Relaxed surfaces of SrAg5 (P6/mmm)

Miller indices refer to the conventional cell with roughly a = 5.6 Å, c = 4.6 Å. A slab's termination, or an adsorbate's site, needn't be the most stable one. Unless it was free, the lattice is the bulk crystal's, which may come from another functional.

A (0001) slab (10 Ag and 2 Sr atoms), relaxed in r2SCAN with the first 6 atoms held:
12
Lattice="5.7054 0 0 -2.8527 4.941 0 0 0 22.3045" pbc="T T F"
Ag 2.853 0 10.001
Ag -1.426 2.471 10.001
Ag 1.426 2.471 10.001
Sr 0 0 12.303
Ag 2.853 1.647 12.303
Ag 0 3.294 12.303
Sr 0 0 7.723
Ag 2.853 1.647 7.685
Ag 0 3.294 7.685
Ag 2.853 0 14.559
Ag -1.426 2.471 14.559
Ag 1.426 2.471 14.559

A (0001) slab (10 Ag and 2 Sr atoms), relaxed in r2SCAN with the first 6 atoms held:
12
Lattice="5.7054 0 0 -2.8527 4.941 0 0 0 22.3045" pbc="T T F"
Ag 2.853 1.647 6.435
Ag 0 3.294 6.435
Sr 0 0 6.473
Ag 2.853 0 8.751
Ag -1.426 2.471 8.751
Ag 1.426 2.471 8.751
Ag 2.853 1.647 11.033
Ag 0 3.294 11.033
Sr 0 0 11.22
Ag 2.853 0 13.309
Ag -1.426 2.471 13.309
Ag 1.426 2.471 13.309

A (0001) slab with O2H added as an adsorbate (10 Ag, 1 H, 2 O and 2 Sr atoms), relaxed in r2SCAN with the first 6 atoms held:
15
Lattice="5.7054 0 0 -2.8527 4.941 0 0 0 22.3045" pbc="T T F"
Ag 2.853 0 6.496
Ag -1.426 2.471 6.496
Ag 1.426 2.471 6.496
Sr 0 0 8.751
Ag 2.853 1.647 8.751
Ag 0 3.294 8.751
Ag -1.437 2.513 11.024
Ag 1.427 2.548 11.004
Ag 2.804 0.017 11.051
Ag 2.848 1.776 13.22
Ag -0.112 3.209 13.335
Sr 2.782 4.864 14.425
O 1.116 1.871 14.532
O 3.361 0.11 14.872
H 2.674 0.644 15.295

A (0001) slab with O2H added as an adsorbate (10 Ag, 1 H, 2 O and 2 Sr atoms), relaxed in r2SCAN with the first 6 atoms held:
15
Lattice="5.7054 0 0 -2.8527 4.941 0 0 0 22.3045" pbc="T T F"
Ag 2.853 0 6.496
Ag -1.426 2.471 6.496
Ag 1.426 2.471 6.496
Sr 0 0 8.751
Ag 2.853 1.647 8.751
Ag 0 3.294 8.751
Ag -1.417 2.521 11.02
Ag 1.493 2.53 10.995
Ag 2.939 0.043 11.062
Ag 0.14 3.235 13.205
Ag 2.793 1.79 13.349
O -1.17 2.437 14.653
Sr 5.347 0.311 14.864
H -0.78 4.336 15.045
O 2.046 0.373 15.086

A (0001) slab with O2H added as an adsorbate (10 Ag, 1 H, 2 O and 2 Sr atoms), relaxed in r2SCAN with the first 6 atoms held:
15
Lattice="5.7054 0 0 -2.8527 4.941 0 0 0 22.3045" pbc="T T F"
Ag 2.853 0 6.496
Ag -1.426 2.471 6.496
Ag 1.426 2.471 6.496
Sr 0 0 8.751
Ag 2.853 1.647 8.751
Ag 0 3.294 8.751
Ag 2.869 0.01 11.033
Ag -1.418 2.461 11.009
Ag 1.435 2.483 11.084
Ag 3.09 1.559 13.33
Ag -0.268 3.427 13.301
Sr 0.033 0.099 14.185
O 1.319 2.229 14.736
O 1.633 3.27 15.755
H 0.737 3.595 15.94

A (0001) slab (10 Ag and 2 Sr atoms), relaxed in r2SCAN with the first 6 atoms held:
12
Lattice="5.7054 0 0 -2.8527 4.941 0 0 0 22.3045" pbc="T T F"
Ag 2.853 0 6.496
Ag -1.426 2.471 6.496
Ag 1.426 2.471 6.496
Sr 0 0 8.751
Ag 2.853 1.647 8.751
Ag 0 3.294 8.751
Ag -1.427 2.47 11.064
Ag 1.426 2.47 11.055
Ag 0.001 4.94 11.062
Ag 2.842 1.648 13.369
Ag 0.011 3.288 13.368
Sr -2.851 4.94 13.416
